Relaxed crystal structures

In3SnO6 (R-3), relaxed in r2SCAN:
{"group": "R-3", "cell": {"a": 9.21, "c": 11.027}, "sites": [["In", "18f", 0.0396, 0.2645, 0.2116], ["Sn", "3a", 0, 0, 0], ["Sn", "3b", 0, 0, 0.5], ["O", "18f", 0.0256, 0.1854, 0.8778], ["O", "18f", 0.0274, 0.2102, 0.404]]}

InSnF6 (R-3), relaxed in r2SCAN:
{"group": "R-3", "cell": {"a": 5.618, "c": 14.656}, "sites": [["In", "3a", 0, 0, 0], ["Sn", "3b", 0, 0, 0.5], ["F", "18f", 0.07, 0.3343, 0.0835]]}

Ca3SnBr3 (Pm-3m), relaxed in r2SCAN:
{"group": "Pm-3m", "cell": {"a": 6.121}, "sites": [["Sn", "1a", 0, 0, 0], ["Ca", "3d", 0.5, 0, 0], ["Br", "3c", 0, 0.5, 0.5]]}

Ba5SnBr4 (I4/m), relaxed in r2SCAN:
{"group": "I4/m", "cell": {"a": 10.726, "c": 6.779}, "sites": [["Sn", "2a", 0, 0, 0], ["Ba", "2b", 0, 0, 0.5], ["Ba", "8h", 0.2955, 0.1011, 0], ["Br", "8h", 0.1956, 0.3994, 0]]}

Ca5SnBr4 (I4/m), relaxed in r2SCAN:
{"group": "I4/m", "cell": {"a": 9.758, "c": 6.094}, "sites": [["Sn", "2a", 0, 0, 0], ["Ca", "2b", 0, 0, 0.5], ["Ca", "8h", 0.2883, 0.1046, 0], ["Br", "8h", 0.1841, 0.4084, 0]]}

Mg3SnBr3 (Pm-3m), relaxed in PBEsol:
{"group": "Pm-3m", "cell": {"a": 5.675}, "sites": [["Sn", "1a", 0, 0, 0], ["Mg", "3d", 0.5, 0, 0], ["Br", "3c", 0, 0.5, 0.5]]}

Sr2BiSnO6 (P21/c), relaxed in r2SCAN:
{"group": "P2_1/n", "cell": {"a": 5.848, "b": 5.944, "c": 8.314, "beta": 90.14}, "sites": [["Sr", "4e", 0.9896, 0.0413, 0.2501], ["Sn", "2b", 0.5, 0, 0], ["Bi", "2c", 0, 0.5, 0], ["O", "4e", 0.086, 0.4727, 0.2589], ["O", "4e", 0.7001, 0.2813, 0.047], ["O", "4e", 0.2174, 0.2016, 0.9554]]}

TlSnF6 (R-3), relaxed in r2SCAN:
{"group": "R-3", "cell": {"a": 5.381, "c": 15.533}, "sites": [["Tl", "3a", 0, 0, 0], ["Sn", "3b", 0, 0, 0.5], ["F", "18f", 0.0339, 0.369, 0.0922]]}

Sn2OF5 (C2), relaxed in r2SCAN:
{"group": "C2", "cell": {"a": 9.497, "b": 5.626, "c": 5.864, "beta": 125.08}, "sites": [["Sn", "4c", 0.2649, 0, 0.7656], ["O", "2a", 0, 0.616, 0], ["F", "2b", 0, 0.9181, 0.5], ["F", "4c", 0.3018, 0.6994, 0.0064], ["F", "4c", 0.1975, 0.2797, 0.4835]]}

Cs2InSnF6 (Fm-3m), relaxed in PBEsol:
{"group": "Fm-3m", "cell": {"a": 9.296}, "sites": [["Cs", "8c", 0.25, 0.25, 0.25], ["Sn", "4a", 0, 0, 0], ["In", "4b", 0.5, 0.5, 0.5], ["F", "24e", 0.2519, 0, 0]]}

NaSnS2 (Fd-3m), relaxed in PBEsol:
{"group": "Fd-3m", "origin": 2, "cell": {"a": 11.115}, "sites": [["Na", "16c", 0, 0, 0], ["Sn", "16d", 0.5, 0.5, 0.5], ["S", "32e", 0.255, 0.255, 0.255]]}

BiSn2O6 (P42/mnm), relaxed in r2SCAN:
{"group": "P4_2/mnm", "cell": {"a": 4.876, "c": 9.947}, "sites": [["Bi", "2a", 0, 0, 0], ["Sn", "4e", 0, 0, 0.3321], ["O", "4f", 0.3185, 0.3185, 0], ["O", "8j", 0.2998, 0.2998, 0.3239]]}

InSnF6 (R-3), relaxed in PBEsol:
{"group": "R-3", "cell": {"a": 5.883, "c": 14.564}, "sites": [["In", "3a", 0, 0, 0], ["Sn", "3b", 0, 0, 0.5], ["F", "18f", 0.1229, 0.3349, 0.0837]]}
